Relaxed structures: Cmcm YSi(010) on Fm-3m NaCl(110)

4 cells of YSi(010) on 3 of NaCl(110), with [001] along [1-10]; the film is strained by +2.3% and −2.6% in the plane and +0.4% along its normal. The learned potential PET-MAD placed the film on the substrate, for up to three pairs of terminations. DFT then relaxed up to 6 Å on each side of the interface, with the rest of the substrate held and the rest of the film rigid, and the same atoms of each slab alone.

The interface (30 Cl, 30 Na, 24 Si and 24 Y atoms), relaxed in r2SCAN+rVV10:
108
Lattice="3.9255 0 0 0 16.6543 0 0 0 48" pbc="T T F"
Cl 1.968 0 7.048
Cl 1.968 5.551 7.048
Cl 1.968 11.103 7.048
Na 1.958 2.779 7.248
Na 1.958 8.33 7.248
Na 1.958 13.882 7.248
Na 0.006 0.002 8.966
Na 0.006 5.554 8.966
Na 0.006 11.105 8.966
Cl 3.924 2.776 9.061
Cl 3.924 8.328 9.061
Cl 3.924 13.879 9.061
Cl 1.964 0 10.987
Na 1.959 2.776 11.035
Cl 1.964 5.551 10.987
Na 1.959 8.328 11.035
Cl 1.964 11.103 10.987
Na 1.959 13.879 11.035
Na 0 0 12.969
Cl 0 2.776 12.969
Na 0 5.551 12.969
Cl 0 8.327 12.969
Na 0 11.103 12.969
Cl 0 13.879 12.969
Cl 1.963 0 14.932
Na 1.963 2.776 14.932
Cl 1.963 5.551 14.932
Na 1.963 8.327 14.932
Cl 1.963 11.103 14.932
Na 1.963 13.879 14.932
Na 0 0 16.895
Cl 0 2.776 16.895
Na 0 5.551 16.895
Cl 0 8.327 16.895
Na 0 11.103 16.895
Cl 0 13.879 16.895
Cl 1.963 0 18.857
Na 1.963 2.776 18.857
Cl 1.963 5.551 18.857
Na 1.963 8.327 18.857
Cl 1.963 11.103 18.857
Na 1.963 13.879 18.857
Na 3.918 0.016 20.798
Cl 3.873 2.783 20.764
Na 3.913 5.576 20.824
Na 0.03 11.097 20.83
Cl 3.893 13.893 20.834
Cl 3.866 8.339 20.915
Na 1.833 2.763 22.648
Cl 1.954 0.082 22.703
Cl 1.95 5.445 22.734
Cl 2.042 11.19 22.792
Na 1.864 14.024 22.772
Na 1.737 8.271 23.012
Na 0.24 11.615 24.721
Cl 3.469 2.686 24.772
Na 0.37 5.2 24.85
Na 0.493 0.22 24.924
Cl 3.563 14.345 24.856
Cl 3.457 7.707 25.006
Y 2.823 2.598 27.493
Y 2.817 14.934 27.53
Y 2.808 6.884 27.565
Y 2.785 10.854 27.701
Si 0.859 0.447 28.11
Si 0.852 4.727 28.138
Si 0.842 12.918 28.298
Si 0.845 8.847 28.373
Si 2.806 0.487 29.761
Si 2.806 4.664 29.776
Si 2.799 8.808 29.905
Si 2.801 12.991 29.876
Y 0.843 2.574 30.453
Y 0.841 6.707 30.543
Y 0.841 15.086 30.507
Y 0.84 10.91 30.581
Y 2.803 0.493 32.825
Y 2.803 4.656 32.825
Y 2.803 8.82 32.825
Y 2.803 12.984 32.825
Si 0.84 2.575 33.518
Si 0.84 6.738 33.518
Si 0.84 10.902 33.518
Si 0.84 15.065 33.518
Si 2.803 2.575 35.103
Si 2.803 6.738 35.103
Si 2.803 10.902 35.103
Si 2.803 15.065 35.103
Y 0.84 0.493 35.797
Y 0.84 4.656 35.797
Y 0.84 8.82 35.797
Y 0.84 12.983 35.797
Y 2.8 2.575 38.087
Y 2.8 6.738 38.087
Y 2.8 10.902 38.087
Y 2.8 15.065 38.087
Si 0.835 0.495 38.807
Si 0.835 4.658 38.807
Si 0.835 8.822 38.807
Si 0.835 12.985 38.807
Si 2.797 0.497 40.365
Si 2.797 4.66 40.365
Si 2.797 8.824 40.365
Si 2.797 12.987 40.365
Y 0.833 2.58 40.994
Y 0.833 6.743 40.994
Y 0.833 10.907 40.994
Y 0.833 15.071 40.994

The strained slab of Cmcm YSi(010) alone (24 Si and 24 Y atoms), relaxed in r2SCAN+rVV10:
48
Lattice="3.9255 0 0 0 16.6543 0 0 0 26.88" pbc="T T F"
Y 2.732 2.588 6.742
Y 2.732 6.751 6.742
Y 2.732 10.915 6.742
Y 2.732 15.079 6.742
Si 0.769 0.506 7.346
Si 0.769 4.67 7.347
Si 0.769 8.833 7.346
Si 0.769 12.997 7.346
Si 2.731 0.506 8.965
Si 2.731 4.669 8.966
Si 2.731 8.833 8.966
Si 2.731 12.996 8.965
Y 0.769 2.588 9.648
Y 0.769 6.751 9.647
Y 0.769 10.915 9.647
Y 0.769 15.079 9.647
Y 2.733 0.505 11.955
Y 2.733 4.668 11.955
Y 2.733 8.832 11.955
Y 2.733 12.996 11.955
Si 0.77 2.586 12.648
Si 0.77 6.75 12.648
Si 0.77 10.914 12.648
Si 0.77 15.077 12.648
Si 2.732 2.587 14.233
Si 2.732 6.75 14.233
Si 2.732 10.914 14.233
Si 2.732 15.077 14.233
Y 0.77 0.505 14.927
Y 0.77 4.668 14.927
Y 0.77 8.832 14.927
Y 0.77 12.995 14.927
Y 2.73 2.586 17.216
Y 2.73 6.75 17.216
Y 2.73 10.914 17.216
Y 2.73 15.077 17.216
Si 0.765 0.506 17.937
Si 0.765 4.67 17.937
Si 0.765 8.834 17.937
Si 0.765 12.997 17.937
Si 2.726 0.508 19.495
Si 2.726 4.672 19.495
Si 2.726 8.836 19.495
Si 2.726 12.999 19.495
Y 0.762 2.592 20.123
Y 0.762 6.755 20.123
Y 0.762 10.919 20.123
Y 0.762 15.082 20.123
